Relaxed structures from a DFT study of the reaction C3H8(g) → CH(CH3)2* + H* (dissociative adsorption; CH(CH3)2 goes to the Ga atom and H to the N atom) at two bonded surface atoms (bare Ga and bare N) on clean GaN(10-10)

They can include metastable forms and reference structures, such as a clean host or a free molecule. Learned potentials proposed many of the starting structures, and made any amorphous part.

A slab (C3Ga48H24N48), relaxed in r2SCAN+rVV10 with the first 48 atoms held:
123
Lattice="12.7076 0 0 0 10.3482 0 0 0 25" pbc="T T F"
H 0 4.658 6
H 3.177 4.658 6
H 6.354 4.658 6
H 9.531 4.658 6
H 0 9.832 6
H 3.177 9.832 6
H 6.354 9.832 6
H 9.531 9.832 6
H 0 2.281 6.529
H 3.177 2.281 6.529
H 6.354 2.281 6.529
H 9.531 2.281 6.529
H 0 7.455 6.529
H 3.177 7.455 6.529
H 6.354 7.455 6.529
H 9.531 7.455 6.529
Ga 0 0 7.483
Ga 3.177 0 7.483
Ga 6.354 0 7.483
Ga 9.531 0 7.483
N 0 1.949 7.483
N 3.177 1.949 7.483
N 6.354 1.949 7.483
N 9.531 1.949 7.483
Ga 0 5.174 7.483
Ga 3.177 5.174 7.483
Ga 6.354 5.174 7.483
Ga 9.531 5.174 7.483
N 0 7.123 7.483
N 3.177 7.123 7.483
N 6.354 7.123 7.483
N 9.531 7.123 7.483
Ga 1.589 2.587 8.4
Ga 4.765 2.587 8.4
Ga 7.942 2.587 8.4
Ga 11.119 2.587 8.4
N 1.589 4.536 8.4
N 4.765 4.536 8.4
N 7.942 4.536 8.4
N 11.119 4.536 8.4
Ga 1.589 7.761 8.4
Ga 4.765 7.761 8.4
Ga 7.942 7.761 8.4
Ga 11.119 7.761 8.4
N 1.589 9.71 8.4
N 4.765 9.71 8.4
N 7.942 9.71 8.4
N 11.119 9.71 8.4
N 1.589 1.924 10.221
N 4.765 1.924 10.221
N 7.941 1.924 10.222
N 11.12 1.924 10.222
Ga 1.588 5.131 10.245
Ga 4.766 5.131 10.245
Ga 7.942 5.132 10.246
Ga 11.119 5.132 10.246
N 1.588 7.097 10.22
N 4.766 7.097 10.22
N 7.943 7.097 10.221
N 11.119 7.097 10.221
Ga 1.588 10.309 10.244
Ga 4.766 10.309 10.244
Ga 7.942 10.308 10.246
Ga 11.119 10.308 10.246
Ga 0.003 2.585 11.112
Ga 3.177 2.585 11.115
Ga 6.35 2.585 11.112
Ga 9.531 2.586 11.107
Ga 0 7.761 11.106
Ga 3.177 7.76 11.104
Ga 6.354 7.761 11.106
Ga 9.531 7.76 11.107
N 0 4.521 11.163
N 3.177 4.521 11.16
N 6.354 4.521 11.163
N 9.531 4.522 11.165
N 0 9.697 11.164
N 3.177 9.696 11.16
N 6.354 9.696 11.164
N 9.531 9.696 11.165
N 0.003 1.905 13.001
N 3.177 1.908 12.996
N 6.351 1.905 13.002
N 9.531 1.904 12.999
N 3.177 7.076 12.992
N 6.355 7.078 12.995
N 9.531 7.078 12.998
N 12.706 7.077 12.996
Ga 0.004 5.129 13.085
Ga 3.177 5.128 13.079
Ga 6.349 5.129 13.085
Ga 9.531 5.13 13.088
Ga 0.001 10.306 13.087
Ga 3.177 10.308 13.076
Ga 6.353 10.306 13.087
Ga 9.531 10.306 13.088
Ga 7.941 2.724 13.635
Ga 11.121 2.724 13.634
Ga 1.589 7.896 13.629
Ga 4.764 7.896 13.629
Ga 7.942 7.899 13.634
Ga 11.12 7.899 13.634
Ga 1.59 2.719 13.666
Ga 4.764 2.719 13.666
N 1.59 4.52 13.894
N 4.764 4.52 13.894
N 7.941 4.515 13.894
N 11.121 4.515 13.894
N 1.591 9.686 13.89
N 4.763 9.686 13.89
N 7.942 9.69 13.895
N 11.12 9.69 13.896
H 1.913 1.356 15.59
H 4.445 1.362 15.594
H 3.175 3.622 15.913
C 1.906 1.979 16.502
C 4.447 1.984 16.507
H 1.011 2.608 16.508
H 5.338 2.616 16.517
C 3.174 2.81 16.647
H 1.801 1.246 17.307
H 4.55 1.25 17.312
H 3.172 3.305 17.622

A slab (C3Ga48H24N48), relaxed in r2SCAN+rVV10 with the first 48 atoms held:
123
Lattice="12.7076 0 0 0 10.3482 0 0 0 25" pbc="T T F"
H 0 4.658 6
H 3.177 4.658 6
H 6.354 4.658 6
H 9.531 4.658 6
H 0 9.832 6
H 3.177 9.832 6
H 6.354 9.832 6
H 9.531 9.832 6
H 0 2.281 6.529
H 3.177 2.281 6.529
H 6.354 2.281 6.529
H 9.531 2.281 6.529
H 0 7.455 6.529
H 3.177 7.455 6.529
H 6.354 7.455 6.529
H 9.531 7.455 6.529
Ga 0 0 7.483
Ga 3.177 0 7.483
Ga 6.354 0 7.483
Ga 9.531 0 7.483
N 0 1.949 7.483
N 3.177 1.949 7.483
N 6.354 1.949 7.483
N 9.531 1.949 7.483
Ga 0 5.174 7.483
Ga 3.177 5.174 7.483
Ga 6.354 5.174 7.483
Ga 9.531 5.174 7.483
N 0 7.123 7.483
N 3.177 7.123 7.483
N 6.354 7.123 7.483
N 9.531 7.123 7.483
Ga 1.589 2.587 8.4
Ga 4.765 2.587 8.4
Ga 7.942 2.587 8.4
Ga 11.119 2.587 8.4
N 1.589 4.536 8.4
N 4.765 4.536 8.4
N 7.942 4.536 8.4
N 11.119 4.536 8.4
Ga 1.589 7.761 8.4
Ga 4.765 7.761 8.4
Ga 7.942 7.761 8.4
Ga 11.119 7.761 8.4
N 1.589 9.71 8.4
N 4.765 9.71 8.4
N 7.942 9.71 8.4
N 11.119 9.71 8.4
N 1.588 1.923 10.22
N 4.766 1.923 10.22
N 7.943 1.923 10.22
N 11.119 1.924 10.221
Ga 1.588 5.135 10.245
Ga 4.765 5.134 10.245
Ga 7.943 5.134 10.246
Ga 11.12 5.133 10.247
N 1.589 7.098 10.22
N 4.766 7.097 10.219
N 7.942 7.098 10.221
N 11.12 7.098 10.222
Ga 1.589 10.306 10.246
Ga 4.765 10.306 10.246
Ga 7.941 10.306 10.246
Ga 11.119 10.306 10.246
Ga 0 2.587 11.107
Ga 3.176 2.586 11.105
Ga 6.354 2.586 11.106
Ga 9.531 2.587 11.107
Ga 0.002 7.761 11.109
Ga 3.18 7.76 11.111
Ga 6.351 7.76 11.11
Ga 9.53 7.761 11.107
N 0.001 4.523 11.166
N 3.176 4.521 11.162
N 6.354 4.521 11.162
N 9.531 4.522 11.165
N 0 9.696 11.163
N 3.177 9.696 11.161
N 6.354 9.696 11.163
N 9.53 9.696 11.165
N 0 1.906 12.997
N 3.175 1.903 12.994
N 6.355 1.902 12.995
N 9.53 1.905 12.998
N 0.003 7.079 13.002
N 3.178 7.081 12.989
N 6.353 7.08 12.994
N 9.531 7.079 12.999
Ga 0.001 5.133 13.09
Ga 3.177 5.135 13.081
Ga 6.354 5.133 13.083
Ga 9.531 5.133 13.089
Ga 0.003 10.306 13.087
Ga 3.179 10.302 13.083
Ga 6.347 10.301 13.087
Ga 9.529 10.306 13.089
Ga 1.59 2.726 13.633
Ga 4.765 2.721 13.628
Ga 7.941 2.725 13.634
Ga 11.119 2.725 13.634
Ga 1.595 7.899 13.642
Ga 7.94 7.899 13.635
Ga 11.121 7.901 13.635
Ga 4.764 7.887 13.673
N 1.591 4.517 13.898
N 4.765 4.511 13.887
N 7.941 4.516 13.896
N 11.119 4.516 13.895
N 1.589 9.693 13.894
N 4.763 9.69 13.899
N 7.94 9.69 13.894
N 11.12 9.692 13.892
H 4.864 6.72 15.42
H 2.467 6.62 16.046
H 2.94 8.352 16.051
C 4.569 6.972 16.465
C 3.104 7.376 16.521
H 5.433 8.959 16.506
H 4.709 6 16.947
H 6.55 7.678 17.004
C 5.511 8.012 17.046
H 2.774 7.467 17.558
H 5.267 8.199 18.095

A slab (C3Ga48H24N48), relaxed in r2SCAN+rVV10 with the first 48 atoms held:
123
Lattice="12.7076 0 0 0 10.3482 0 0 0 25" pbc="T T F"
H 0 4.658 6
H 3.177 4.658 6
H 6.354 4.658 6
H 9.531 4.658 6
H 0 9.832 6
H 3.177 9.832 6
H 6.354 9.832 6
H 9.531 9.832 6
H 0 2.281 6.529
H 3.177 2.281 6.529
H 6.354 2.281 6.529
H 9.531 2.281 6.529
H 0 7.455 6.529
H 3.177 7.455 6.529
H 6.354 7.455 6.529
H 9.531 7.455 6.529
Ga 0 0 7.483
Ga 3.177 0 7.483
Ga 6.354 0 7.483
Ga 9.531 0 7.483
N 0 1.949 7.483
N 3.177 1.949 7.483
N 6.354 1.949 7.483
N 9.531 1.949 7.483
Ga 0 5.174 7.483
Ga 3.177 5.174 7.483
Ga 6.354 5.174 7.483
Ga 9.531 5.174 7.483
N 0 7.123 7.483
N 3.177 7.123 7.483
N 6.354 7.123 7.483
N 9.531 7.123 7.483
Ga 1.589 2.587 8.4
Ga 4.765 2.587 8.4
Ga 7.942 2.587 8.4
Ga 11.119 2.587 8.4
N 1.589 4.536 8.4
N 4.765 4.536 8.4
N 7.942 4.536 8.4
N 11.119 4.536 8.4
Ga 1.589 7.761 8.4
Ga 4.765 7.761 8.4
Ga 7.942 7.761 8.4
Ga 11.119 7.761 8.4
N 1.589 9.71 8.4
N 4.765 9.71 8.4
N 7.942 9.71 8.4
N 11.119 9.71 8.4
N 1.588 1.923 10.22
N 4.766 1.923 10.22
N 7.943 1.923 10.22
N 11.119 1.924 10.221
Ga 1.588 5.135 10.245
Ga 4.765 5.134 10.245
Ga 7.943 5.134 10.245
Ga 11.119 5.133 10.247
N 1.59 7.099 10.221
N 4.766 7.097 10.219
N 7.942 7.098 10.221
N 11.12 7.098 10.222
Ga 1.589 10.306 10.246
Ga 4.765 10.306 10.246
Ga 7.941 10.306 10.246
Ga 11.119 10.306 10.246
Ga 0 2.587 11.107
Ga 3.176 2.586 11.105
Ga 6.354 2.585 11.105
Ga 9.53 2.586 11.107
Ga 0.002 7.76 11.108
Ga 3.181 7.76 11.112
Ga 6.35 7.76 11.112
Ga 9.53 7.76 11.106
N 0.001 4.522 11.166
N 3.176 4.521 11.162
N 6.354 4.521 11.162
N 9.53 4.522 11.165
N 0 9.696 11.164
N 3.177 9.696 11.162
N 6.353 9.696 11.163
N 9.53 9.696 11.164
N 0.001 1.905 12.998
N 3.175 1.903 12.994
N 6.355 1.902 12.995
N 9.53 1.904 12.998
N 0.002 7.079 13
N 3.18 7.081 12.99
N 6.352 7.08 12.994
N 9.532 7.078 12.998
Ga 0.001 5.132 13.09
Ga 3.176 5.135 13.08
Ga 6.355 5.133 13.081
Ga 9.531 5.132 13.089
Ga 0.003 10.305 13.087
Ga 3.181 10.302 13.085
Ga 6.346 10.301 13.088
Ga 9.529 10.305 13.088
Ga 1.59 2.726 13.634
Ga 4.765 2.72 13.628
Ga 7.941 2.725 13.635
Ga 11.119 2.724 13.635
Ga 1.594 7.897 13.638
Ga 7.94 7.898 13.631
Ga 11.12 7.9 13.635
Ga 4.766 7.89 13.683
N 1.591 4.517 13.898
N 4.765 4.511 13.888
N 7.94 4.517 13.897
N 11.119 4.515 13.895
N 1.589 9.691 13.893
N 4.763 9.693 13.904
N 7.939 9.689 13.894
N 11.119 9.691 13.892
H 4.777 6.598 15.315
H 2.834 8.166 16.029
H 2.524 6.416 16.251
C 4.617 6.953 16.358
H 5.225 7.848 16.515
C 3.143 7.262 16.566
H 4.522 4.904 17.026
H 6.159 5.557 16.993
C 5.119 5.798 17.215
H 2.938 7.445 17.623
H 5.04 6.053 18.274
